Relaxed structures from a DFT study of interstitial N at the 30° Shockley partial in Ge (Fd-3m)

They can include metastable forms and reference structures, such as a clean host or a free molecule. Learned potentials proposed many of the starting structures, and made any amorphous part.

The defect in the dipole's cell (Ge576N, charge +1), relaxed in r2SCAN:
577
Lattice="21.4749 -19.7064 0.976 20.3655 19.7064 -0.8394 0 0 16.0607" pbc="T T T"
Ge 12.514 9.433 -0.35
Ge 28.77 10.253 -0.27
Ge 17.222 6.15 -0.169
Ge 26.49 6.962 -0.178
Ge 19.527 9.418 -0.156
Ge 26.471 9.412 -0.191
Ge 14.851 10.249 -0.229
Ge 14.881 12.725 -0.216
Ge 21.937 2.86 -0.05
Ge 17.276 3.691 -0.096
Ge 24.24 3.686 -0.072
Ge 24.185 6.14 -0.131
Ge 19.545 6.96 -0.137
Ge 21.846 10.235 -0.147
Ge 21.857 12.693 -0.12
Ge 17.229 13.511 -0.135
Ge 24.172 13.515 -0.142
Ge 17.299 15.969 -0.055
Ge 24.212 15.971 -0.078
Ge 19.635 16.808 -0.033
Ge 19.738 -0.417 0.087
Ge 15.197 0.407 0.073
Ge 22.036 0.404 0.066
Ge 12.934 -0.428 0.155
Ge 12.97 -2.9 0.29
Ge 26.882 -2.869 0.258
Ge 31.682 -3.523 0.397
N 34.431 -0.881 0.385
Ge 10.748 -6.303 0.468
Ge 31.677 -6.043 0.501
Ge 10.743 -3.896 0.464
Ge 8.411 -7.022 0.591
Ge 34.118 -2.768 0.566
Ge 6.147 -2.892 0.704
Ge 6.209 -0.407 0.879
Ge 3.954 0.432 0.976
Ge 41.309 -0.427 1.115
Ge 39.026 0.425 1.166
Ge 4.239 2.891 1.206
Ge 6.608 3.694 1.282
Ge 6.653 6.163 1.367
Ge 34.564 3.73 1.55
Ge 34.581 6.186 1.557
Ge 9.001 6.953 1.574
Ge 11.349 10.294 1.623
Ge 13.711 6.143 1.74
Ge 29.953 7.009 1.687
Ge 29.943 9.45 1.706
Ge 9.603 -0.652 1.796
Ge 11.435 2.814 1.752
Ge 32.247 2.997 1.787
Ge 13.754 3.676 1.829
Ge 27.662 6.154 1.819
Ge 16.038 6.966 1.82
Ge 16.029 9.433 1.79
Ge 18.361 10.236 1.847
Ge 25.314 10.228 1.824
Ge 25.317 12.678 1.845
Ge 18.455 2.864 1.936
Ge 25.41 2.864 1.937
Ge 20.767 3.681 1.944
Ge 27.703 3.699 1.882
Ge 20.711 6.137 1.881
Ge 23.024 6.955 1.875
Ge 23.003 9.41 1.858
Ge 18.382 12.697 1.876
Ge 20.707 13.518 1.895
Ge 34.107 -0.061 1.963
Ge 25.541 0.409 2.026
Ge 20.764 15.977 1.969
Ge 23.085 16.808 1.954
Ge 16.283 -0.419 2.134
Ge 23.242 -0.42 2.062
Ge 29.96 -0.427 2.058
Ge 11.75 0.386 2.135
Ge 18.581 0.409 2.091
Ge 18.771 -16.81 2.204
Ge 21.096 -15.983 2.18
Ge 21.062 -3.693 2.208
Ge 16.42 -2.876 2.227
Ge 23.375 -2.874 2.21
Ge 21.142 -13.525 2.255
Ge 16.524 -12.701 2.317
Ge 23.469 -12.706 2.266
Ge 16.522 -10.246 2.34
Ge 23.481 -10.245 2.296
Ge 18.834 -9.425 2.297
Ge 25.811 -9.431 2.34
Ge 18.809 -6.969 2.282
Ge 25.795 -6.969 2.317
Ge 21.122 -6.15 2.268
Ge 14.129 -3.712 2.295
Ge 28.083 -3.687 2.305
Ge 14.173 -6.167 2.352
Ge 28.125 -6.149 2.393
Ge 9.585 -3.009 2.437
Ge 30.412 -2.83 2.371
Ge 30.496 -10.263 2.5
Ge 11.897 -9.465 2.468
Ge 11.883 -7.024 2.487
Ge 32.84 -6.915 2.544
Ge 7.257 -6.217 2.616
Ge 35.168 -6.067 2.716
Ge 7.281 -3.778 2.657
Ge 35.211 -3.549 2.738
Ge 31.983 0.687 2.668
Ge 7.584 0.379 2.802
Ge 37.604 -2.871 2.92
Ge 2.845 -0.425 2.977
Ge 0.564 0.421 3.039
Ge 37.928 -0.424 3.175
Ge 7.805 2.828 3.272
Ge 35.773 0.614 3.523
Ge 35.734 3.058 3.566
Ge 10.178 6.09 3.618
Ge 33.43 7.005 3.59
Ge 10.175 3.591 3.684
Ge 31.086 6.307 3.713
Ge 12.512 6.952 3.715
Ge 12.514 9.442 3.661
Ge 28.788 10.237 3.743
Ge 31.075 3.899 3.758
Ge 17.216 6.143 3.844
Ge 26.501 6.969 3.833
Ge 26.478 9.419 3.821
Ge 14.843 10.281 3.765
Ge 14.859 12.77 3.771
Ge 14.948 2.856 3.881
Ge 28.848 2.888 3.898
Ge 17.269 3.682 3.92
Ge 24.246 3.683 3.941
Ge 24.196 6.139 3.881
Ge 19.54 6.956 3.878
Ge 19.527 9.415 3.856
Ge 21.847 10.235 3.866
Ge 21.865 12.694 3.89
Ge 17.213 13.534 3.874
Ge 24.184 13.515 3.869
Ge 24.234 15.974 3.931
Ge 21.944 2.861 3.962
Ge 17.271 15.996 3.955
Ge 19.614 16.813 3.987
Ge 19.788 -0.415 4.088
Ge 26.586 -0.422 4.107
Ge 15.072 0.403 4.121
Ge 22.084 0.406 4.067
Ge 28.838 0.416 4.059
Ge 22.229 -16.814 4.179
Ge 24.568 -15.983 4.198
Ge 17.591 -3.697 4.234
Ge 24.556 -3.697 4.241
Ge 19.893 -2.871 4.204
Ge 12.767 -0.455 4.233
Ge 17.69 -15.927 4.255
Ge 17.693 -13.481 4.311
Ge 24.624 -13.521 4.277
Ge 20.007 -12.68 4.275
Ge 26.964 -12.71 4.341
Ge 20.002 -10.228 4.303
Ge 22.32 -9.418 4.301
Ge 15.345 -6.975 4.347
Ge 22.293 -6.963 4.285
Ge 17.649 -6.151 4.291
Ge 24.614 -6.153 4.31
Ge 12.973 -2.903 4.311
Ge 26.871 -2.867 4.278
Ge 13.068 -10.267 4.444
Ge 26.988 -10.239 4.363
Ge 15.368 -9.426 4.359
Ge 29.333 -6.938 4.43
Ge 29.328 -9.424 4.481
Ge 10.702 -6.175 4.491
Ge 31.672 -6.075 4.52
Ge 10.687 -3.712 4.494
Ge 31.682 -3.574 4.458
Ge 8.409 -7.022 4.605
Ge 6.192 -2.924 4.709
Ge 34.072 -2.799 4.815
Ge 6.41 -0.457 4.824
Ge 4.111 0.41 4.94
Ge 32.238 0.707 5.14
Ge 41.255 -0.425 5.172
Ge 4.262 2.879 5.209
Ge 34.405 -0.373 5.333
Ge 38.976 0.428 5.252
Ge 6.622 3.682 5.278
Ge 6.66 6.153 5.372
Ge 34.573 3.848 5.58
Ge 34.589 6.269 5.599
Ge 9.005 6.944 5.585
Ge 11.345 10.28 5.641
Ge 32.272 3.07 5.692
Ge 11.404 2.796 5.781
Ge 13.736 3.658 5.847
Ge 13.7 6.132 5.756
Ge 27.652 6.163 5.843
Ge 16.029 6.965 5.825
Ge 29.944 7.024 5.764
Ge 16.022 9.436 5.786
Ge 29.941 9.46 5.75
Ge 25.314 10.224 5.839
Ge 18.459 2.863 5.946
Ge 27.688 3.711 5.897
Ge 20.715 6.136 5.891
Ge 23.026 6.954 5.885
Ge 23.004 9.408 5.869
Ge 18.358 10.237 5.853
Ge 18.381 12.699 5.875
Ge 25.313 12.673 5.865
Ge 20.71 13.517 5.902
Ge 30.194 -0.367 5.999
Ge 25.399 2.868 5.964
Ge 20.77 3.681 5.956
Ge 20.77 15.976 5.971
Ge 23.096 16.809 5.957
Ge 16.322 -0.421 6.099
Ge 23.198 -0.42 6.119
Ge 18.61 0.409 6.072
Ge 25.48 0.414 6.108
Ge 18.776 -16.804 6.242
Ge 21.099 -15.976 6.207
Ge 21.061 -3.69 6.226
Ge 16.425 -2.877 6.233
Ge 23.371 -2.872 6.229
Ge 21.142 -13.517 6.276
Ge 16.54 -12.664 6.338
Ge 23.468 -12.697 6.287
Ge 23.483 -10.236 6.314
Ge 18.843 -9.41 6.317
Ge 18.811 -6.958 6.304
Ge 25.802 -6.959 6.334
Ge 21.123 -6.144 6.287
Ge 14.135 -3.715 6.316
Ge 28.091 -3.663 6.324
Ge 11.577 0.358 6.256
Ge 16.531 -10.219 6.361
Ge 25.814 -9.423 6.359
Ge 14.179 -6.169 6.361
Ge 28.133 -6.133 6.408
Ge 30.424 -2.805 6.394
Ge 30.494 -10.275 6.516
Ge 11.897 -9.465 6.458
Ge 11.887 -7.028 6.45
Ge 32.836 -6.938 6.57
Ge 7.252 -6.224 6.637
Ge 9.556 -3.003 6.586
Ge 7.262 -3.787 6.704
Ge 35.18 -6.14 6.768
Ge 35.229 -3.667 6.837
Ge 37.592 -2.878 6.95
Ge 2.916 -0.424 6.933
Ge 7.402 0.413 6.926
Ge 0.634 0.421 7.007
Ge 37.757 -0.411 7.232
Ge 9.536 -0.649 7.259
Ge 7.768 2.848 7.305
Ge 35.46 0.468 7.397
Ge 35.67 2.931 7.532
Ge 10.167 6.088 7.638
Ge 33.422 7.043 7.625
Ge 10.156 3.594 7.706
Ge 31.125 6.201 7.738
Ge 12.505 6.942 7.732
Ge 12.514 9.426 7.676
Ge 31.13 3.75 7.761
Ge 26.471 9.415 7.84
Ge 14.854 10.237 7.787
Ge 28.771 10.255 7.765
Ge 14.885 12.705 7.794
Ge 14.962 2.857 7.892
Ge 28.852 2.905 7.903
Ge 17.276 3.691 7.929
Ge 24.183 6.142 7.9
Ge 17.222 6.151 7.85
Ge 19.545 6.959 7.888
Ge 26.488 6.967 7.855
Ge 19.528 9.416 7.865
Ge 21.848 10.233 7.879
Ge 21.859 12.691 7.903
Ge 17.226 13.514 7.883
Ge 24.174 13.512 7.884
Ge 24.217 15.969 7.947
Ge 29.022 0.456 8.002
Ge 21.933 2.861 7.982
Ge 24.234 3.689 7.961
Ge 17.293 15.975 7.956
Ge 19.633 16.808 7.994
Ge 19.733 -0.415 8.121
Ge 26.728 -0.41 8.084
Ge 15.199 0.407 8.103
Ge 22.027 0.406 8.103
Ge 22.25 -16.814 8.189
Ge 24.585 -15.986 8.204
Ge 19.884 -2.869 8.222
Ge 12.936 -0.429 8.184
Ge 17.628 -15.97 8.268
Ge 17.669 -13.513 8.33
Ge 24.631 -13.525 8.286
Ge 19.988 -12.697 8.293
Ge 19.997 -10.239 8.319
Ge 22.316 -9.422 8.319
Ge 22.295 -6.963 8.301
Ge 17.64 -6.145 8.31
Ge 24.617 -6.148 8.325
Ge 17.583 -3.691 8.252
Ge 24.558 -3.689 8.256
Ge 12.972 -2.901 8.321
Ge 26.879 -2.862 8.294
Ge 26.971 -12.72 8.351
Ge 26.988 -10.249 8.377
Ge 15.363 -9.421 8.382
Ge 15.335 -6.972 8.369
Ge 29.324 -6.947 8.446
Ge 13.048 -10.224 8.474
Ge 29.324 -9.432 8.495
Ge 10.752 -6.308 8.502
Ge 31.66 -6.091 8.539
Ge 10.745 -3.899 8.496
Ge 31.663 -3.596 8.478
Ge 8.413 -7.021 8.622
Ge 6.152 -2.896 8.731
Ge 34.037 -2.827 8.845
Ge 6.216 -0.41 8.907
Ge 3.964 0.43 9.003
Ge 41.313 -0.428 9.133
Ge 39.031 0.418 9.192
Ge 4.24 2.888 9.238
Ge 6.607 3.689 9.314
Ge 34.246 -0.384 9.365
Ge 6.649 6.156 9.399
Ge 34.561 3.78 9.574
Ge 34.585 6.216 9.6
Ge 8.998 6.941 9.606
Ge 29.946 7.029 9.74
Ge 29.94 9.463 9.749
Ge 11.345 10.266 9.655
Ge 9.605 -0.655 9.826
Ge 11.435 2.812 9.782
Ge 32.256 3.011 9.786
Ge 13.711 6.14 9.768
Ge 16.041 6.956 9.843
Ge 16.034 9.416 9.808
Ge 13.753 3.674 9.859
Ge 27.696 3.711 9.915
Ge 20.709 6.14 9.911
Ge 27.658 6.163 9.854
Ge 23.022 6.958 9.907
Ge 23.002 9.411 9.887
Ge 18.364 10.229 9.868
Ge 25.313 10.229 9.855
Ge 18.388 12.687 9.888
Ge 25.316 12.678 9.876
Ge 20.712 13.513 9.919
Ge 18.452 2.868 9.966
Ge 25.405 2.87 9.97
Ge 20.765 3.684 9.976
Ge 20.775 15.971 9.986
Ge 23.093 16.806 9.978
Ge 23.234 -0.417 10.1
Ge 30.077 -0.392 10.069
Ge 18.577 0.413 10.125
Ge 25.527 0.414 10.067
Ge 18.775 -16.817 10.238
Ge 21.096 -15.984 10.211
Ge 21.061 -3.69 10.239
Ge 23.371 -2.871 10.241
Ge 16.281 -0.417 10.167
Ge 11.752 0.384 10.165
Ge 21.142 -13.526 10.286
Ge 23.468 -12.707 10.298
Ge 23.48 -10.246 10.328
Ge 18.837 -9.418 10.33
Ge 18.811 -6.964 10.314
Ge 25.793 -6.969 10.349
Ge 21.123 -6.146 10.3
Ge 14.129 -3.71 10.328
Ge 28.075 -3.683 10.34
Ge 16.42 -2.874 10.259
Ge 16.528 -12.685 10.355
Ge 16.527 -10.236 10.376
Ge 25.809 -9.433 10.372
Ge 14.174 -6.164 10.387
Ge 28.121 -6.148 10.425
Ge 30.395 -2.824 10.409
Ge 32.229 0.647 10.389
Ge 30.491 -10.28 10.532
Ge 11.897 -9.46 10.518
Ge 11.884 -7.021 10.528
Ge 9.586 -3.011 10.468
Ge 32.841 -6.956 10.578
Ge 7.258 -6.218 10.649
Ge 7.281 -3.779 10.688
Ge 35.195 -6.182 10.764
Ge 35.251 -3.721 10.806
Ge 7.585 0.375 10.834
Ge 37.618 -2.91 10.945
Ge 2.853 -0.428 11
Ge 0.575 0.417 11.055
Ge 37.907 -0.455 11.177
Ge 35.659 0.401 11.243
Ge 7.805 2.824 11.303
Ge 35.702 2.875 11.513
Ge 10.177 6.082 11.65
Ge 33.436 6.985 11.641
Ge 10.174 3.586 11.716
Ge 31.092 6.288 11.75
Ge 12.51 6.941 11.749
Ge 12.515 9.425 11.695
Ge 31.093 3.881 11.76
Ge 14.858 10.224 11.801
Ge 28.785 10.241 11.785
Ge 14.891 12.686 11.802
Ge 14.947 2.858 11.913
Ge 28.861 2.893 11.914
Ge 17.215 6.146 11.877
Ge 24.193 6.142 11.914
Ge 19.539 6.958 11.909
Ge 26.498 6.972 11.868
Ge 19.526 9.417 11.886
Ge 26.475 9.422 11.855
Ge 21.846 10.235 11.897
Ge 21.864 12.694 11.92
Ge 17.23 13.495 11.897
Ge 24.182 13.515 11.9
Ge 28.892 0.425 12.045
Ge 21.943 2.863 11.995
Ge 17.268 3.685 11.953
Ge 24.245 3.687 11.974
Ge 17.312 15.95 11.955
Ge 24.233 15.974 11.961
Ge 19.637 16.801 12.006
Ge 19.784 -0.413 12.122
Ge 26.628 -0.414 12.118
Ge 22.08 0.409 12.103
Ge 22.225 -16.819 12.21
Ge 24.564 -15.986 12.23
Ge 19.891 -2.869 12.236
Ge 15.071 0.405 12.154
Ge 17.638 -15.988 12.272
Ge 17.673 -13.53 12.339
Ge 24.62 -13.526 12.309
Ge 19.987 -12.705 12.304
Ge 19.992 -10.246 12.333
Ge 22.312 -9.428 12.333
Ge 22.288 -6.97 12.316
Ge 17.649 -6.152 12.324
Ge 24.609 -6.155 12.34
Ge 17.591 -3.697 12.266
Ge 24.549 -3.698 12.27
Ge 12.972 -2.901 12.344
Ge 26.86 -2.863 12.304
Ge 12.765 -0.453 12.265
Ge 26.96 -12.716 12.372
Ge 26.983 -10.247 12.394
Ge 15.367 -9.428 12.395
Ge 15.344 -6.976 12.382
Ge 13.073 -10.283 12.49
Ge 29.322 -9.436 12.511
Ge 29.325 -6.955 12.458
Ge 10.7 -6.171 12.527
Ge 31.664 -6.107 12.543
Ge 10.685 -3.709 12.528
Ge 31.669 -3.62 12.472
Ge 8.407 -7.019 12.643
Ge 6.191 -2.924 12.74
Ge 34.071 -2.905 12.791
Ge 6.407 -0.457 12.856
Ge 4.106 0.408 12.971
Ge 32.308 0.618 12.957
Ge 34.442 -0.487 13.146
Ge 41.264 -0.433 13.178
Ge 38.984 0.403 13.232
Ge 4.26 2.878 13.24
Ge 6.62 3.681 13.308
Ge 6.659 6.151 13.402
Ge 34.6 3.698 13.585
Ge 34.605 6.157 13.621
Ge 9.004 6.941 13.616
Ge 32.291 2.964 13.658
Ge 11.344 10.274 13.673
Ge 11.404 2.796 13.814
Ge 13.7 6.13 13.791
Ge 29.952 7.007 13.795
Ge 16.026 9.426 13.836
Ge 29.944 9.447 13.786
Ge 13.736 3.657 13.881
Ge 27.699 3.706 13.916
Ge 20.712 6.139 13.925
Ge 27.656 6.159 13.872
Ge 16.031 6.958 13.868
Ge 23.024 6.956 13.918
Ge 23 9.41 13.902
Ge 18.36 10.232 13.891
Ge 25.311 10.226 13.872
Ge 18.386 12.692 13.914
Ge 25.309 12.674 13.898
Ge 20.713 13.515 13.936
Ge 30.257 -0.372 13.958
Ge 18.458 2.866 13.98
Ge 25.407 2.867 13.992
Ge 20.769 3.684 13.989
Ge 20.773 15.973 14.003
Ge 23.096 16.809 13.99
Ge 16.32 -0.42 14.131
Ge 23.214 -0.42 14.143
Ge 18.607 0.411 14.106
Ge 25.503 0.411 14.121
Ge 21.077 -15.989 14.236
Ge 18.752 -16.835 14.262
Ge 21.132 -13.531 14.305
Ge 23.459 -12.704 14.317
Ge 23.478 -10.243 14.344
Ge 18.834 -9.427 14.347
Ge 18.807 -6.971 14.334
Ge 21.119 -6.151 14.317
Ge 14.134 -3.715 14.348
Ge 21.059 -3.694 14.257
Ge 28.083 -3.666 14.341
Ge 16.424 -2.877 14.265
Ge 23.369 -2.875 14.259
Ge 11.574 0.359 14.289
Ge 16.529 -12.701 14.363
Ge 16.524 -10.247 14.39
Ge 25.81 -9.427 14.389
Ge 25.8 -6.962 14.362
Ge 14.178 -6.17 14.392
Ge 28.132 -6.134 14.432
Ge 30.411 -2.804 14.389
Ge 30.493 -10.278 14.546
Ge 11.897 -9.469 14.491
Ge 11.887 -7.03 14.483
Ge 32.833 -6.945 14.598
Ge 9.552 -2.998 14.618
Ge 7.248 -6.22 14.671
Ge 7.257 -3.784 14.738
Ge 35.309 -3.766 14.749
Ge 35.199 -6.213 14.776
Ge 37.659 -2.94 14.951
Ge 2.906 -0.423 14.965
Ge 0.619 0.417 15.035
Ge 7.397 0.415 14.959
Ge 37.857 -0.484 15.222
Ge 35.508 0.144 15.243
Ge 9.532 -0.646 15.291
Ge 7.768 2.85 15.336
Ge 35.61 2.708 15.59
Ge 33.434 6.998 15.63
Ge 10.156 3.596 15.738
Ge 10.168 6.091 15.67
Ge 31.158 3.671 15.756
Ge 31.144 6.146 15.756
Ge 12.505 6.947 15.766
Ge 14.963 2.857 15.925
Ge 28.859 2.895 15.925
Ge 29.057 0.45 15.982
Ge 26.752 -0.417 16.097
Ge 22.241 -16.817 16.216
Ge 24.58 -15.986 16.233
Ge 17.564 -16.058 16.295
Ge 24.631 -13.524 16.315
Ge 19.962 -12.732 16.322
Ge 19.982 -10.265 16.348
Ge 22.305 -9.437 16.348
Ge 22.29 -6.974 16.33
Ge 17.637 -6.152 16.339
Ge 17.582 -3.695 16.282
Ge 24.558 -3.694 16.285
Ge 19.884 -2.872 16.252
Ge 17.637 -13.576 16.354
Ge 26.973 -12.715 16.38
Ge 26.993 -10.241 16.406
Ge 15.36 -9.434 16.406
Ge 15.332 -6.981 16.397
Ge 24.614 -6.155 16.354
Ge 13.052 -10.257 16.492
Ge 29.332 -9.416 16.522
Ge 29.338 -6.925 16.471
